Relaxed point defects in Ag4SiO4 (P42/n)

Each is one defect in a periodic cell, named by the atoms that it adds and removes. Nearby atoms may have rearranged, and its site needn't be the most stable one. Unless it was free, the lattice is the bulk crystal's, which may come from another functional.

O in place of one Ag atom (Ag31O33Si8, charge -3), loosely relaxed in r2SCAN:
72
Lattice="-7.4149 -7.4149 0 7.4149 -7.4149 0 0 -7.4149 9.5183" pbc="T T T"
Si 0.051 -7.345 0.022
Ag 2.898 -6.078 0.17
Ag -2.87 -8.679 0.266
Ag -4.925 -5.938 0.508
O -1.062 -13.962 0.779
O 0.362 -1.406 0.795
O -0.451 -6.055 0.92
O 0.82 -11.781 0.997
O 0.621 -8.511 0.961
O -3.344 -12.351 1.515
O -4.21 -9.796 1.475
O -3.258 -4.952 1.494
O 3.394 -9.802 1.622
Ag 6.558 -9.811 2.146
Ag 0.836 -4.945 2.187
Ag -0.522 -10.964 2.326
Si -3.725 -11.055 2.414
Si 3.759 -11.129 2.502
Ag -2.42 -6.595 2.55
Ag -2.388 -13.943 2.644
Ag -5.126 -8.195 2.554
Ag 2.381 -8.234 2.616
O -2.449 -10.588 3.317
O -5.001 -11.487 3.361
O 5.11 -10.694 3.364
O 2.625 -11.603 3.532
O -1.271 -7.826 3.814
O 1.232 -6.867 3.778
O -1.282 -15.318 3.885
O 1.248 -14.404 3.92
Ag 1.334 -10.34 4.549
Ag 6.175 -11.972 4.621
Ag -6.148 -10.267 4.627
Si 0.009 -7.403 4.721
Si -0.027 -14.851 4.822
Ag -1.362 -11.865 4.752
Ag -4.491 -13.535 4.854
Ag -2.85 -8.713 4.907
Ag 2.883 -13.489 4.96
Ag 4.527 -8.741 4.998
O 0.536 -8.669 5.603
O -0.432 -6.184 5.727
O 0.418 -16.11 5.775
O -0.522 -13.618 5.771
O -4.124 -9.863 6.137
O -3.249 -12.431 6.173
O 4.209 -12.354 6.235
O 3.29 -9.791 6.344
Ag -0.708 -9.92 6.844
Ag 0.805 -12.415 6.915
Ag -6.553 -12.46 6.976
Si -3.688 -11.132 7.074
Ag -0.7 -17.289 7.182
Si 3.747 -11.114 7.199
Ag 2.417 -15.582 7.273
Ag 4.999 -14.055 7.292
Ag -2.436 -14.07 7.353
Ag 2.352 -8.201 7.464
O -4.934 -11.546 8.017
O -2.403 -10.699 7.977
O 2.443 -11.614 8.053
O -2.457 -18.146 8.198
O -1.263 -8.142 8.267
O 1.224 -14.225 8.508
O -6.312 -14.356 8.649
O -1.246 -15.277 8.664
Ag -0.905 -19.226 9.253
Ag 1.572 -17.446 9.279
Ag -1.382 -11.95 9.306
Ag 1.314 -10.356 9.274
Si -0.223 -7.558 9.414
Ag 4.34 -16.136 9.487

O in place of one Ag atom (Ag31O33Si8, charge -2, atomic moments summing to 0.9 μB), loosely relaxed in r2SCAN:
72
Lattice="-7.4149 -7.4149 0 7.4149 -7.4149 0 0 -7.4149 9.5183" pbc="T T T"
Si 0.041 -7.373 0.016
Ag 4.467 -8.76 0.12
Ag 2.91 -6.091 0.192
Ag -2.845 -8.706 0.263
Ag -4.865 -5.943 0.446
O 0.418 -1.416 0.836
O -0.801 -13.873 0.921
O 0.786 -11.599 0.898
O -0.431 -6.082 0.916
O 0.568 -8.578 0.951
O -3.292 -12.366 1.507
O -4.18 -9.82 1.467
O -3.28 -4.956 1.488
O 3.329 -9.818 1.596
Ag 6.578 -9.833 2.159
Ag 0.846 -4.974 2.197
Ag -0.533 -10.728 2.264
Si -3.705 -11.075 2.412
Si 3.728 -11.133 2.493
Ag -2.382 -13.985 2.622
Ag -5.091 -8.215 2.555
Ag 2.367 -8.238 2.626
Ag -2.425 -6.592 2.553
O 5.081 -10.69 3.342
O -2.441 -10.6 3.33
O -4.979 -11.517 3.353
O 2.579 -11.598 3.511
O -1.267 -7.832 3.802
O 1.241 -6.889 3.812
O -1.279 -15.332 3.879
O 1.26 -14.425 3.904
Ag 6.154 -11.968 4.61
Ag -6.128 -10.272 4.604
Ag 1.325 -10.328 4.561
Ag -1.345 -11.899 4.69
Si -0.005 -7.41 4.736
Si -0.02 -14.855 4.805
Ag -4.502 -13.526 4.897
Ag 2.872 -13.492 4.945
Ag -2.851 -8.703 4.905
Ag 4.496 -8.736 4.971
O 0.488 -8.684 5.631
O -0.509 -13.607 5.743
O -0.45 -6.181 5.729
O 0.428 -16.116 5.766
O -3.268 -12.401 6.204
O 4.197 -12.386 6.229
O -4.121 -9.822 6.173
O 3.248 -9.83 6.289
Ag 0.804 -12.431 6.931
Ag -0.761 -9.893 6.888
Ag -0.851 -17.248 7.006
Ag -6.572 -12.455 6.964
Si -3.702 -11.105 7.1
Si 3.727 -11.13 7.166
Ag 2.429 -15.572 7.27
Ag -2.436 -14.05 7.347
Ag 5.023 -14.028 7.349
Ag 2.361 -8.224 7.419
O -4.989 -11.493 8.018
O -2.432 -10.685 8.032
O -2.448 -18.106 8.125
O 2.453 -11.633 8.061
O -1.265 -8.078 8.404
O 1.26 -14.292 8.533
O -1.25 -15.276 8.642
O -6.248 -14.372 8.65
Ag 1.54 -17.415 9.245
Ag -1.126 -19.411 9.252
Ag -1.366 -11.959 9.318
Ag 1.332 -10.368 9.281
Si -0.13 -7.539 9.484

O in place of one Si atom (Ag32O33Si7, charge +2, atomic moments summing to 1.8 μB), loosely relaxed in r2SCAN:
72
Lattice="-7.4149 -7.4149 0 7.4149 -7.4149 0 0 -7.4149 9.5183" pbc="T T T"
O 7.147 -7.181 0.039
Ag -4.442 -6.068 0.137
Ag -2.848 -8.718 0.182
Ag 2.849 -6.057 0.204
Ag 4.638 -8.785 0.5
O -0.726 -13.494 0.858
O -0.489 -6.1 0.91
O 0.463 -8.618 0.962
O 0.568 -1.728 1.235
O -3.232 -12.393 1.438
O -4.127 -9.863 1.425
O 3.189 -9.901 1.519
O -3.28 -5.027 1.51
Ag 0.79 -12.544 2.057
Ag -0.829 -9.77 2.168
Ag 0.855 -5.083 2.21
Ag 6.569 -10.073 2.332
Si 3.626 -11.188 2.438
Si -3.685 -11.121 2.381
Ag -5.192 -8.366 2.453
Ag -2.433 -14.009 2.594
Ag 2.37 -8.256 2.643
Ag -2.354 -6.566 2.633
O 2.318 -11.67 3.294
O -4.938 -11.602 3.314
O -2.409 -10.646 3.291
O 4.877 -10.729 3.396
O -1.292 -15.356 3.744
O 1.236 -14.435 3.724
O -1.226 -7.828 3.878
O 1.311 -6.924 3.917
Ag -1.339 -11.979 4.513
Ag -6.083 -10.353 4.594
Ag 1.224 -10.342 4.557
Si -0.029 -14.877 4.68
Ag 6.062 -11.977 4.672
Si 0.039 -7.405 4.831
Ag 2.831 -13.569 4.893
Ag 4.463 -8.697 4.882
Ag -4.434 -13.459 4.986
Ag -2.814 -8.688 4.987
O 0.447 -16.119 5.634
O -0.486 -13.597 5.594
O 0.465 -8.704 5.733
O -0.417 -6.152 5.807
O 3.175 -9.929 6.05
O 4.136 -12.45 6.156
O -4.153 -9.751 6.191
O -3.177 -12.259 6.272
Ag -0.884 -17.187 6.86
Ag 0.793 -12.475 6.859
Ag -6.459 -12.516 6.993
Si 3.655 -11.149 7.03
Ag -0.832 -9.719 7.035
Si -3.692 -10.99 7.164
Ag 2.567 -8.26 7.166
Ag 2.347 -15.584 7.285
Ag 4.999 -14.05 7.347
Ag -2.367 -13.937 7.353
O -2.511 -18.012 7.938
O 2.385 -11.582 7.974
O -5.003 -11.434 8.049
O -5.673 -14.17 8.194
O -2.479 -10.482 8.162
O -1.245 -15.282 8.565
O 1.271 -14.324 8.593
O 6.062 -15.171 8.88
Ag -1.439 -19.225 9.285
Ag 1.307 -17.616 9.34
Ag -1.348 -11.892 9.319
Ag 1.318 -10.357 9.289
Si -0.004 -14.79 9.517

O in place of one Si atom (Ag32O33Si7, charge +4), loosely relaxed in r2SCAN:
72
Lattice="-7.4149 -7.4149 0 7.4149 -7.4149 0 0 -7.4149 9.5183" pbc="T T T"
O 7.136 -7.151 0.009
Ag -2.839 -8.755 0.166
Ag -4.398 -6.103 0.155
Ag 2.845 -6.047 0.188
Ag 4.672 -8.796 0.514
O -0.718 -13.479 0.858
O -0.496 -6.112 0.92
O 0.449 -8.634 0.951
O 0.551 -1.776 1.219
O -3.227 -12.38 1.43
O -4.145 -9.851 1.408
O 3.216 -9.9 1.536
O -3.26 -5.041 1.539
Ag 0.803 -12.495 2.026
Ag -0.847 -9.758 2.165
Ag 0.863 -5.069 2.181
Ag -0.862 -2.67 2.3
Si -3.694 -11.108 2.372
Ag -5.257 -8.357 2.415
Si 3.638 -11.192 2.458
Ag -2.4 -13.988 2.56
Ag 2.353 -8.266 2.645
Ag -2.281 -6.528 2.674
O 2.319 -11.664 3.308
O -4.947 -11.602 3.303
O -2.425 -10.621 3.293
O 4.896 -10.736 3.421
O -1.31 -15.351 3.728
O 1.223 -14.423 3.709
O -1.221 -7.824 3.932
O 1.325 -6.92 3.926
Ag -1.337 -11.962 4.5
Ag -6.089 -10.33 4.553
Ag 1.21 -10.321 4.556
Si -0.045 -14.871 4.665
Ag 6.045 -12.015 4.677
Ag 2.769 -13.54 4.895
Ag 4.462 -8.71 4.871
Si 0.061 -7.391 4.859
Ag -4.441 -13.451 4.999
Ag -2.793 -8.73 5.026
O 0.441 -16.116 5.615
O -0.504 -13.594 5.589
O 0.498 -8.677 5.781
O -0.392 -6.12 5.826
O 3.158 -9.922 6.043
O 4.121 -12.453 6.128
O -4.163 -9.773 6.217
O -3.17 -12.276 6.282
Ag -0.911 -17.173 6.815
Ag 0.797 -12.478 6.833
Ag -6.431 -12.537 7.024
Si 3.649 -11.15 7.01
Ag -0.827 -9.728 7.034
Si -3.684 -11.008 7.186
Ag 2.562 -8.307 7.237
Ag 2.315 -15.618 7.296
Ag 4.955 -14.065 7.331
Ag -2.366 -13.937 7.355
O -2.506 -18.018 7.908
O 2.379 -11.587 7.96
O -4.981 -11.471 8.094
O -5.6 -14.152 8.179
O -2.462 -10.498 8.177
O -1.263 -15.285 8.557
O 1.259 -14.325 8.584
O 6.042 -15.134 8.885
Ag -1.459 -19.204 9.303
Ag -1.335 -11.903 9.328
Ag 1.313 -10.351 9.26
Ag 1.337 -17.619 9.352
Si -0.012 -14.798 9.509

O in place of one Si atom (Ag32O33Si7, charge -2), loosely relaxed in r2SCAN:
72
Lattice="-7.4149 -7.4149 0 7.4149 -7.4149 0 0 -7.4149 9.5183" pbc="T T T"
Si -0.01 -7.399 0.007
Ag -2.908 -8.681 0.099
Ag -4.365 -6.038 0.124
Ag 2.846 -6.044 0.299
Ag 4.619 -8.751 0.501
O -0.774 -13.528 0.84
O -0.536 -6.157 0.919
O 0.475 -8.631 0.979
O 0.457 -2.007 1.229
O -4.073 -9.866 1.429
O -3.215 -12.387 1.496
O 3.148 -9.89 1.518
O -3.295 -4.985 1.567
Ag 0.77 -12.572 1.954
Ag -0.832 -9.803 2.135
Ag -5.269 -8.255 2.31
Ag 0.758 -4.984 2.269
Si -3.669 -11.096 2.403
Ag 6.423 -10.12 2.374
Si 3.56 -11.159 2.467
Ag -2.439 -14.053 2.608
Ag 2.373 -8.219 2.624
Ag -2.389 -6.582 2.632
O 2.217 -11.661 3.253
O -2.383 -10.629 3.313
O -4.891 -11.576 3.364
O 4.725 -10.693 3.505
O -1.294 -15.343 3.845
O 1.199 -14.363 3.753
O -1.189 -7.849 3.819
O 1.315 -6.907 3.905
Ag 1.151 -10.354 4.532
Ag -1.34 -11.965 4.562
Ag -6.086 -10.299 4.577
Si -0.02 -14.834 4.729
Ag 6.182 -11.877 4.657
Ag 2.86 -13.577 4.846
Si 0.045 -7.404 4.804
Ag -4.404 -13.45 4.993
Ag -2.771 -8.662 4.971
Ag 4.43 -8.656 4.953
O 0.511 -16.05 5.685
O -0.503 -13.58 5.667
O 0.462 -8.705 5.7
O -0.45 -6.18 5.761
O 3.131 -10.042 6.011
O 4.179 -12.494 6.115
O -3.157 -12.182 6.246
O -4.111 -9.677 6.195
Ag -0.8 -17.23 6.864
Ag 0.783 -12.475 6.921
Ag -6.513 -12.469 6.973
Si 3.677 -11.211 6.999
Ag -0.738 -9.706 7.14
Si -3.678 -10.94 7.154
Ag 2.603 -8.369 7.168
Ag 2.395 -15.54 7.334
Ag -2.505 -14.027 7.336
Ag 5.049 -13.999 7.363
O -2.493 -18.042 7.882
O 2.463 -11.686 7.978
O -4.996 -11.356 8.014
O -5.422 -14.174 8.109
O -2.472 -10.47 8.163
O -1.177 -15.338 8.522
O 1.295 -14.322 8.659
O 6.043 -15.179 8.808
Ag -1.41 -19.229 9.263
Ag 1.264 -17.65 9.337
Ag -1.353 -11.906 9.318
Ag 1.336 -10.532 9.327
O 7.163 -14.544 9.437

O in place of one Si atom (Ag32O33Si7, charge -4), relaxed in r2SCAN:
72
Lattice="-7.4149 -7.4149 0 7.4149 -7.4149 0 0 -7.4149 9.5183" pbc="T T T"
Ag 4.269 -8.839 0.008
Si 0.091 -7.43 0.016
Ag -2.938 -8.645 0.199
Ag 2.957 -6.062 0.191
Ag -4.227 -5.924 0.397
O -0.695 -1.024 0.402
O -0.221 -12.712 0.693
O 0.624 -8.692 0.908
O -0.442 -6.24 1.008
O 0.447 -1.659 1.129
O -4.21 -9.903 1.437
O -3.184 -12.378 1.464
Ag -1.805 -14.208 1.588
O -2.962 -4.702 1.573
O 3.464 -9.669 1.781
Ag 1.021 -12.084 2.136
Ag -0.802 -9.705 2.178
Ag 0.871 -5.025 2.19
Ag -5.098 -8.036 2.251
Si -3.672 -11.129 2.368
Ag -2.492 -6.797 2.422
Ag 6.696 -10.018 2.522
Si 3.888 -11.006 2.61
Ag 2.338 -8.201 2.734
O -4.894 -11.627 3.342
O -2.442 -10.563 3.298
O 2.598 -11.565 3.441
O -1.338 -15.071 3.735
O 1.196 -14.219 3.665
O 5.069 -10.633 3.673
O 1.118 -6.926 3.851
O -1.397 -7.709 4.059
Ag -5.977 -10.171 4.46
Si -0.031 -14.705 4.615
Ag -1.37 -11.855 4.598
Ag 1.163 -10.345 4.554
Ag 2.947 -13.6 4.818
Ag 6.414 -11.873 4.835
Ag 4.467 -8.466 4.848
Si -0.063 -7.347 4.92
Ag -4.711 -13.535 5.024
Ag -3.034 -8.743 5.04
O 0.507 -15.969 5.523
O -0.455 -13.5 5.648
O 0.43 -8.677 5.737
O 4.187 -12.111 5.969
O 3.109 -9.693 5.962
O -0.228 -6.107 5.958
O -3.275 -12.54 6.161
O -4.274 -10.079 6.22
Ag -0.845 -16.991 6.783
Ag 0.854 -12.414 6.867
Si 3.652 -10.905 6.906
Ag -0.867 -9.826 6.942
Ag 4.658 -13.792 7.062
Si -3.741 -11.31 7.151
Ag 2.431 -15.655 7.285
Ag -4.883 -15.592 7.348
Ag -2.331 -14.112 7.312
O -2.553 -17.755 7.84
O 5.117 -15.566 7.773
O 2.465 -11.478 7.869
O -2.368 -10.908 7.964
O -4.893 -11.775 8.176
Ag -0.098 -6.731 8.315
O -1.155 -15.346 8.616
O 1.292 -14.274 8.59
Ag -1.367 -18.911 9.102
O -5.415 -14.749 9.098
Ag 1.455 -17.736 9.252
Ag -1.207 -12.033 9.315
Ag 1.354 -10.342 9.251

O in place of one Si atom (Ag32O33Si7, charge +3, atomic moments summing to 0.9 μB), loosely relaxed in r2SCAN:
72
Lattice="-7.4149 -7.4149 0 7.4149 -7.4149 0 0 -7.4149 9.5183" pbc="T T T"
O -0.267 -14.559 0.017
Ag -2.847 -8.723 0.17
Ag -4.411 -6.103 0.152
Ag 2.848 -6.067 0.197
Ag 4.664 -8.783 0.502
O -0.728 -13.483 0.858
O -0.491 -6.11 0.908
O 0.447 -8.633 0.953
O 0.537 -1.73 1.193
O -3.233 -12.387 1.426
O -4.144 -9.859 1.398
O 3.214 -9.897 1.52
O -3.275 -5.041 1.53
Ag 0.793 -12.523 2.049
Ag -0.846 -9.749 2.177
Ag 0.854 -5.095 2.202
Ag -0.851 -2.658 2.318
Si 3.633 -11.189 2.446
Si -3.697 -11.113 2.366
Ag -5.23 -8.36 2.417
Ag -2.428 -13.994 2.58
Ag 2.374 -8.258 2.644
Ag -2.314 -6.541 2.678
O 2.315 -11.655 3.294
O -4.952 -11.599 3.297
O -2.43 -10.626 3.283
O 4.89 -10.734 3.403
O -1.302 -15.354 3.72
O 1.225 -14.43 3.709
O -1.213 -7.826 3.929
O 1.328 -6.928 3.932
Ag -1.351 -11.967 4.5
Ag -6.078 -10.332 4.567
Ag 1.218 -10.334 4.567
Si -0.042 -14.872 4.664
Ag 6.053 -11.999 4.677
Ag 2.798 -13.563 4.894
Ag 4.46 -8.693 4.873
Si 0.063 -7.397 4.863
Ag -4.44 -13.453 4.999
Ag -2.805 -8.697 5.023
O 0.436 -16.119 5.615
O -0.507 -13.596 5.582
O 0.501 -8.684 5.781
O -0.391 -6.126 5.826
O 3.169 -9.934 6.039
O 4.128 -12.458 6.143
O -4.162 -9.774 6.2
O -3.177 -12.275 6.282
Ag -0.905 -17.176 6.833
Ag 0.784 -12.487 6.851
Ag -6.439 -12.535 7.023
Si 3.652 -11.155 7.018
Ag -0.828 -9.72 7.043
Si -3.69 -11.003 7.177
Ag 2.581 -8.311 7.228
Ag 2.332 -15.606 7.282
Ag 4.97 -14.052 7.351
Ag -2.378 -13.941 7.362
O -2.511 -18.014 7.92
O 2.38 -11.585 7.965
O -4.992 -11.457 8.078
O -5.596 -14.16 8.163
O -2.473 -10.491 8.168
O -1.253 -15.288 8.55
O 1.268 -14.336 8.586
O 6.063 -15.148 8.875
Ag -1.455 -19.198 9.308
Ag -1.354 -11.903 9.33
Ag 1.331 -10.347 9.271
Ag 1.337 -17.619 9.358
Si -0.008 -14.799 9.51

O in place of one Si atom (Ag32O33Si7, charge +1, atomic moments summing to 2.8 μB), loosely relaxed in r2SCAN:
72
Lattice="-7.4149 -7.4149 0 7.4149 -7.4149 0 0 -7.4149 9.5183" pbc="T T T"
O 7.148 -7.176 0.024
Ag -4.429 -6.062 0.128
Ag -2.856 -8.717 0.17
Ag 2.856 -6.047 0.208
Ag 4.602 -8.766 0.472
O -0.739 -13.503 0.855
O -0.491 -6.106 0.91
O 0.459 -8.621 0.961
O 0.575 -1.732 1.244
O -3.232 -12.378 1.448
O -4.119 -9.849 1.445
O 3.177 -9.904 1.516
O -3.285 -5.023 1.514
Ag 0.769 -12.529 2.052
Ag -0.823 -9.783 2.167
Ag 0.844 -5.071 2.224
Ag 6.558 -10.069 2.333
Si 3.615 -11.185 2.439
Si -3.68 -11.113 2.393
Ag -5.193 -8.363 2.464
Ag -2.447 -14.02 2.594
Ag 2.359 -8.258 2.636
Ag -2.354 -6.565 2.629
O 2.306 -11.671 3.292
O -4.93 -11.593 3.329
O -2.404 -10.639 3.305
O 4.858 -10.728 3.403
O 1.232 -14.437 3.729
O -1.291 -15.351 3.767
O -1.223 -7.828 3.871
O 1.312 -6.929 3.919
Ag -1.316 -11.973 4.52
Ag -6.091 -10.353 4.599
Ag 1.206 -10.345 4.55
Si -0.026 -14.877 4.692
Ag 6.078 -11.975 4.654
Si 0.04 -7.407 4.828
Ag 2.84 -13.568 4.879
Ag 4.469 -8.704 4.885
Ag -4.412 -13.466 4.967
Ag -2.812 -8.684 4.982
O 0.459 -16.116 5.648
O -0.476 -13.599 5.609
O 0.457 -8.705 5.733
O -0.418 -6.153 5.799
O 3.173 -9.943 6.039
O 4.137 -12.456 6.163
O -4.147 -9.745 6.193
O -3.178 -12.256 6.265
Ag -0.872 -17.2 6.867
Ag 0.799 -12.476 6.867
Ag -6.46 -12.52 6.99
Si 3.653 -11.151 7.027
Ag -0.825 -9.733 7.042
Si -3.692 -10.991 7.158
Ag 2.579 -8.265 7.152
Ag 2.36 -15.581 7.299
Ag -2.369 -13.943 7.344
Ag 5.003 -14.023 7.369
O -2.515 -18.013 7.936
O 2.387 -11.578 7.975
O -5.006 -11.429 8.039
O -5.655 -14.174 8.185
O -2.482 -10.494 8.159
O -1.239 -15.287 8.559
O 1.274 -14.326 8.601
O 6.063 -15.174 8.856
Ag -1.427 -19.227 9.273
Ag 1.283 -17.634 9.339
Ag -1.35 -11.897 9.319
Ag 1.32 -10.36 9.296
Si -0.006 -14.792 9.516

O in place of one Si atom (Ag32O33Si7, charge -1, atomic moments summing to 0.9 μB), loosely relaxed in r2SCAN:
72
Lattice="-7.4149 -7.4149 0 7.4149 -7.4149 0 0 -7.4149 9.5183" pbc="T T T"
Si 0.003 -7.393 0.001
O 7.156 -7.242 0.032
Ag -2.879 -8.68 0.135
Ag -4.437 -6.054 0.14
Ag 2.873 -6.054 0.245
Ag 4.585 -8.754 0.452
O -0.756 -13.568 0.859
O -0.502 -6.136 0.91
O 0.472 -8.634 0.97
O 0.52 -1.833 1.236
O -4.069 -9.852 1.44
O -3.207 -12.382 1.465
O 3.16 -9.888 1.516
O -3.281 -4.986 1.514
Ag 0.77 -12.572 2.011
Ag -0.82 -9.81 2.152
Ag 0.815 -5.025 2.22
Ag 6.498 -10.069 2.343
Si 3.597 -11.167 2.44
Si -3.664 -11.104 2.39
Ag -5.15 -8.252 2.414
Ag -2.45 -14.038 2.612
Ag 2.371 -8.237 2.631
Ag -2.408 -6.613 2.586
O 2.278 -11.667 3.267
O -4.913 -11.585 3.325
O -2.388 -10.651 3.319
O 4.8 -10.699 3.442
O -1.305 -15.335 3.834
O 1.205 -14.374 3.761
O -1.215 -7.857 3.815
O 1.299 -6.914 3.885
Ag 1.2 -10.35 4.539
Ag -1.322 -11.971 4.56
Ag 6.101 -11.938 4.627
Ag -6.096 -10.323 4.568
Si -0.024 -14.846 4.727
Si 0.026 -7.406 4.787
Ag 2.855 -13.569 4.874
Ag -2.815 -8.671 4.949
Ag -4.445 -13.457 4.983
Ag 4.445 -8.666 4.951
O 0.484 -16.085 5.668
O -0.489 -13.587 5.668
O 0.46 -8.7 5.688
O -0.461 -6.167 5.737
O 3.156 -9.969 6.065
O 4.148 -12.464 6.155
O -3.185 -12.239 6.249
O -4.138 -9.726 6.176
Ag -0.83 -17.229 6.869
Ag 0.792 -12.465 6.918
Ag -6.531 -12.46 6.967
Si 3.67 -11.171 7.04
Ag -0.784 -9.725 7.049
Si -3.69 -10.975 7.145
Ag 2.558 -8.296 7.205
Ag 2.387 -15.572 7.309
Ag -2.439 -13.985 7.354
Ag 5.052 -13.983 7.378
O -2.488 -18.043 7.931
O 2.429 -11.623 8.003
O -4.992 -11.395 8.032
O -2.465 -10.49 8.127
O -5.629 -14.186 8.211
O -1.195 -15.317 8.538
O 1.299 -14.336 8.629
O 6.063 -15.2 8.811
Ag -1.367 -19.241 9.281
Ag 1.28 -17.647 9.335
Ag -1.334 -11.888 9.316
Ag 1.334 -10.411 9.319

O in place of one Si atom (Ag32O33Si7, charge -3, atomic moments summing to 0.9 μB), loosely relaxed in r2SCAN:
72
Lattice="-7.4149 -7.4149 0 7.4149 -7.4149 0 0 -7.4149 9.5183" pbc="T T T"
Ag 4.351 -8.713 0.105
Ag 2.953 -6.003 0.128
Ag -2.848 -8.638 0.228
Ag -4.286 -5.926 0.333
O -0.272 -12.83 0.516
O 6.82 -8.454 0.711
O 0.6 -8.643 0.892
O -0.425 -6.166 0.943
O 0.558 -1.737 1.293
O -3.166 -12.32 1.371
O -4.134 -9.829 1.454
O -3.02 -4.687 1.495
O 3.433 -9.637 1.75
Ag -1.571 -13.919 2.018
Ag 0.922 -12.154 2
Ag -0.774 -9.695 2.176
Ag 0.934 -5.054 2.154
Si -3.63 -11.111 2.34
Ag -4.98 -8.097 2.433
Ag -2.446 -6.624 2.449
Si 3.82 -11.003 2.546
Ag 6.707 -10.117 2.63
Ag 2.316 -8.175 2.729
O -4.865 -11.619 3.293
O 2.487 -11.575 3.302
O -2.397 -10.588 3.289
O 1.204 -14.291 3.694
O 4.971 -10.694 3.659
O -1.294 -15.244 3.762
O 1.147 -6.882 3.873
O -1.372 -7.71 3.96
Ag -1.348 -11.969 4.5
Ag 1.14 -10.35 4.476
Ag -5.949 -10.251 4.511
Si -0.01 -14.8 4.653
Ag 2.878 -13.521 4.793
Ag 4.434 -8.51 4.839
Ag 6.316 -11.916 4.851
Si -0.071 -7.342 4.885
Ag -3.009 -8.704 4.96
Ag -4.689 -13.493 5.059
O 0.529 -16.047 5.571
O -0.49 -13.582 5.637
O 0.395 -8.709 5.657
O 3.047 -9.737 5.906
O 4.092 -12.168 5.965
O -0.307 -6.147 5.953
O -3.261 -12.449 6.171
O -4.222 -9.964 6.226
Ag -0.888 -17.03 6.79
Ag 0.762 -12.405 6.844
Si 3.579 -10.929 6.881
Ag -0.899 -9.81 6.885
Ag 4.66 -13.804 7.074
Si -3.734 -11.224 7.159
Ag 2.402 -15.672 7.325
Ag -4.879 -15.589 7.26
Ag -2.377 -14.066 7.296
O -2.629 -17.755 7.8
O 2.378 -11.469 7.842
O 5.434 -15.356 8.033
O -2.396 -10.774 8.002
O -4.914 -11.686 8.147
O 1.298 -14.269 8.549
Ag -0.031 -7.211 8.481
O -1.174 -15.298 8.585
Ag -1.425 -18.935 9.039
O -5.426 -14.795 9.031
Ag 1.405 -17.704 9.253
Ag -1.234 -11.992 9.256
Ag 1.393 -10.372 9.324
Si 0.083 -14.805 9.499

Ag in place of one O atom (Ag33O31Si8, charge +1), loosely relaxed in r2SCAN:
72
Lattice="-7.4149 -7.4149 0 7.4149 -7.4149 0 0 -7.4149 9.5183" pbc="T T T"
Ag 4.489 -8.758 0.113
Ag -1.136 -4.872 0.123
Ag -2.938 -8.752 0.193
Ag -4.558 -6.145 0.216
Ag 2.804 -6.028 0.239
O 0.479 -8.734 0.759
O -0.501 -13.551 0.904
O 0.404 -1.258 0.888
O 3.239 -9.862 1.418
O -3.233 -12.409 1.482
O -4.174 -9.896 1.506
O -3.266 -5.007 1.469
Ag 0.918 -4.206 1.943
Ag -0.769 -9.838 2.079
Ag 6.418 -9.665 2.121
Ag -0.132 -6.548 2.057
Ag 0.809 -12.453 2.162
Si -3.621 -11.136 2.438
Si 3.68 -11.13 2.364
Ag -2.378 -14.014 2.599
Ag -5.142 -8.345 2.584
Ag 2.431 -8.29 2.621
Ag -2.83 -6.736 2.735
O 2.398 -11.564 3.285
O 4.945 -10.656 3.3
O -2.311 -10.64 3.282
O -4.834 -11.592 3.434
O -1.255 -15.319 3.84
O 1.267 -14.391 3.819
O -1.293 -7.856 3.88
O 1.213 -7.035 3.866
Ag 6.1 -11.976 4.489
Ag -1.25 -11.946 4.58
Ag 1.29 -10.31 4.615
Ag -5.964 -10.315 4.679
Si 0.015 -14.862 4.77
Ag -4.542 -13.527 4.91
Si -0.039 -7.44 4.867
Ag 2.819 -13.502 4.985
Ag -2.845 -8.799 5.024
Ag 4.529 -8.712 4.957
O 0.505 -16.122 5.698
O -0.447 -13.598 5.695
O -0.463 -6.109 5.71
O 0.413 -8.698 5.788
O -3.209 -12.407 6.132
O 4.139 -12.376 6.188
O 3.229 -9.833 6.178
O -4.005 -9.876 6.409
Ag -0.8 -17.273 6.914
Ag 0.833 -12.407 6.898
Ag -6.533 -12.437 6.952
Ag -0.812 -9.92 7.025
Si 3.698 -11.096 7.109
Ag -2.424 -14.047 7.228
Si -3.572 -11.235 7.221
Ag 4.986 -13.972 7.322
Ag 2.417 -8.17 7.28
Ag 2.453 -15.681 7.394
O -2.448 -18.051 8.038
O 2.427 -11.535 8.049
O -4.866 -11.718 8.104
O -2.264 -10.982 8.176
O -1.34 -15.286 8.539
O 6.099 -15.282 8.549
O 1.253 -14.307 8.495
O -6.179 -14.367 8.57
Ag 1.327 -10.13 9.152
Ag -1.343 -19.352 9.295
Ag 1.362 -17.812 9.259
Si 0 -14.879 9.347
Si 7.365 -14.809 9.477
